Relaxed crystal structures

BiAsS3 (P21/c), relaxed in r2SCAN+D4:
{"group": "P2_1/n", "cell": {"a": 12.283, "b": 9.664, "c": 4.15, "beta": 87.6}, "sites": [["Bi", "4e", 0.2451, 0.1539, 0.9252], ["As", "4e", 0.4705, 0.3132, 0.3529], ["S", "4e", 0.3936, 0.1058, 0.4601], ["S", "4e", 0.3384, 0.3926, 0.0239], ["S", "4e", 0.1075, 0.2823, 0.5335]]}

BiSbO3 (P4/nmm), relaxed in r2SCAN+D4:
{"group": "P4/nmm", "origin": 2, "cell": {"a": 3.832, "c": 10.739}, "sites": [["Bi", "2c", 0.25, 0.25, 0.12], ["Sb", "2c", 0.25, 0.25, 0.6303], ["O", "2a", 0.75, 0.25, 0], ["O", "4f", 0.75, 0.25, 0.2894]]}

BiAsO3 (P21/c), relaxed in r2SCAN+D4:
{"group": "P2_1/n", "cell": {"a": 5.23, "b": 13.969, "c": 4.631, "beta": 96.01}, "sites": [["Bi", "4e", 0.2677, 0.099, 0.0482], ["As", "4e", 0.3106, 0.3655, 0.0257], ["O", "4e", 0.3618, 0.2433, 0.0529], ["O", "4e", 0.6337, 0.398, -0.029], ["O", "4e", 0.8621, 0.1007, -0.0993]]}

BiAsO3 (P21/c), relaxed in optB86b-vdW:
{"group": "P2_1/c", "cell": {"a": 4.472, "b": 12.32, "c": 6.765, "beta": 126.1}, "sites": [["Bi", "4e", 0.1925, 0.1476, 0.1676], ["As", "4e", 0.2666, 0.0765, 0.7231], ["O", "4e", 0.0582, 0.5698, 0.7019], ["O", "4e", 0.0799, 0.1872, 0.5084], ["O", "4e", 0.4129, 0.6525, 0.5015]]}

BiSbO3 (Pnma), relaxed in r2SCAN+D4:
{"group": "Pnma", "cell": {"a": 14.559, "b": 4.217, "c": 5.64}, "sites": [["Bi", "4c", 0.1678, 0.25, 0.2111], ["Sb", "4c", 0.4126, 0.25, 0.2665], ["O", "4c", 0.1034, 0.25, 0.8556], ["O", "4c", 0.302, 0.25, 0.0665], ["O", "4c", 0.3479, 0.25, 0.572]]}

Bi2O3 (Pnma), relaxed in r2SCAN+D4:
{"group": "Pnma", "cell": {"a": 14.82, "b": 4.282, "c": 5.59}, "sites": [["Bi", "4c", 0.0812, 0.25, 0.1946], ["Bi", "4c", 0.3317, 0.25, 0.2323], ["O", "4c", 0.1518, 0.25, 0.8738], ["O", "4c", 0.2063, 0.25, 0.3915], ["O", "4c", 0.4195, 0.25, 0.5611]]}

BiSbO2S (Pnma), relaxed in r2SCAN+D4:
{"group": "Pnma", "cell": {"a": 14.134, "b": 4.229, "c": 6.715}, "sites": [["Bi", "4c", 0.1814, 0.25, 0.0846], ["Sb", "4c", 0.4393, 0.25, 0.2636], ["O", "4c", 0.0906, 0.25, 0.8218], ["S", "4c", 0.357, 0.25, -0.0558], ["O", "4c", 0.3314, 0.25, 0.4548]]}

Bi2O3 (C2/m), relaxed in r2SCAN+D4:
{"group": "C2/m", "cell": {"a": 14.039, "b": 3.553, "c": 7.889, "beta": 123.05}, "sites": [["Bi", "4i", 0.3748, 0, 0.049], ["Bi", "4i", 0.1432, 0, 0.5166], ["O", "4i", 0.2602, 0, 0.1473], ["O", "4i", 0.6567, 0, 0.3635], ["O", "4i", 0.9576, 0, 0.2655]]}

BiSbO2S (P21/m), relaxed in r2SCAN+D4:
{"group": "P2_1/m", "cell": {"a": 11.047, "b": 4.057, "c": 5.751, "beta": 129.13}, "sites": [["Bi", "2e", 0.1434, 0.25, 0.8808], ["Sb", "2e", 0.4872, 0.25, 0.7527], ["S", "2e", 0.0903, 0.25, 0.3688], ["O", "2e", 0.7123, 0.25, 0.9749], ["O", "2e", 0.4802, 0.25, 0.0972]]}

BiSbO2S (C2/m), relaxed in r2SCAN:
{"group": "C2/m", "cell": {"a": 14.201, "b": 4.043, "c": 10.95, "beta": 138.16}, "sites": [["Bi", "4i", 0.3881, 0, 0.0377], ["Sb", "4i", 0.1323, 0, 0.4565], ["S", "4i", 0.3266, 0, 0.2035], ["O", "4i", 0.6739, 0, 0.4392], ["O", "4i", 0.0104, 0, 0.1927]]}

BiSbO2S (P-1), relaxed in r2SCAN+D4:
{"group": "P-1", "cell": {"a": 9.664, "b": 4.12, "c": 6.575, "alpha": 80.14, "beta": 129.91, "gamma": 87.96}, "sites": [["Bi", "2i", -0.0177, 0.2421, 0.7154], ["Sb", "2i", 0.4291, 0.7215, 0.1218], ["S", "2i", 0.2086, 0.1525, 0.2558], ["O", "2i", 0.1671, 0.8369, 0.7706], ["O", "2i", 0.434, 0.2498, 0.0168]]}

BiSbO2S (P21/c), relaxed in r2SCAN+D4:
{"group": "P2_1/c", "cell": {"a": 9.654, "b": 4.149, "c": 12.816, "beta": 130.68}, "sites": [["Bi", "4e", 0.9794, 0.2931, 0.1071], ["Sb", "4e", 0.4273, 0.9225, 0.3103], ["S", "4e", 0.21, 0.3896, 0.3784], ["O", "4e", 0.1676, 0.9361, 0.1344], ["O", "4e", 0.4343, 0.4474, 0.2582]]}

BiSbO2S (P21/m), relaxed in r2SCAN+D4:
{"group": "P2_1/m", "cell": {"a": 5.846, "b": 4.09, "c": 8.541, "beta": 101.63}, "sites": [["Bi", "2e", 0.221, 0.25, 0.4099], ["Sb", "2e", 0.7702, 0.25, 0.9394], ["O", "2e", 0.107, 0.25, 0.0637], ["O", "2e", 0.842, 0.25, 0.7249], ["S", "2e", 0.6279, 0.25, 0.3451]]}

BiSbO2S (P21), relaxed in r2SCAN:
{"group": "P2_1", "cell": {"a": 10.659, "b": 4.064, "c": 5.74, "beta": 117.39}, "sites": [["Bi", "2a", 1.1286, 0.2931, 0.8193], ["Sb", "2a", 0.3983, 0.8106, -0.2504], ["S", "2a", 0.0872, 0.3153, 0.3344], ["O", "2a", 0.2525, 0.8117, 0.8655], ["O", "2a", 0.4291, 0.3128, -0.1101]]}

BiSbO2S (P21/m), relaxed in r2SCAN+D4:
{"group": "P2_1/m", "cell": {"a": 5.65, "b": 4.062, "c": 9.348, "beta": 100.21}, "sites": [["Bi", "2e", 0.1938, 0.25, 0.3796], ["Sb", "2e", 0.1572, 0.25, 0.9078], ["O", "2e", 0.8865, 0.25, 0.7462], ["O", "2e", 0.959, 0.25, 0.0704], ["S", "2e", 0.73, 0.25, 0.3959]]}
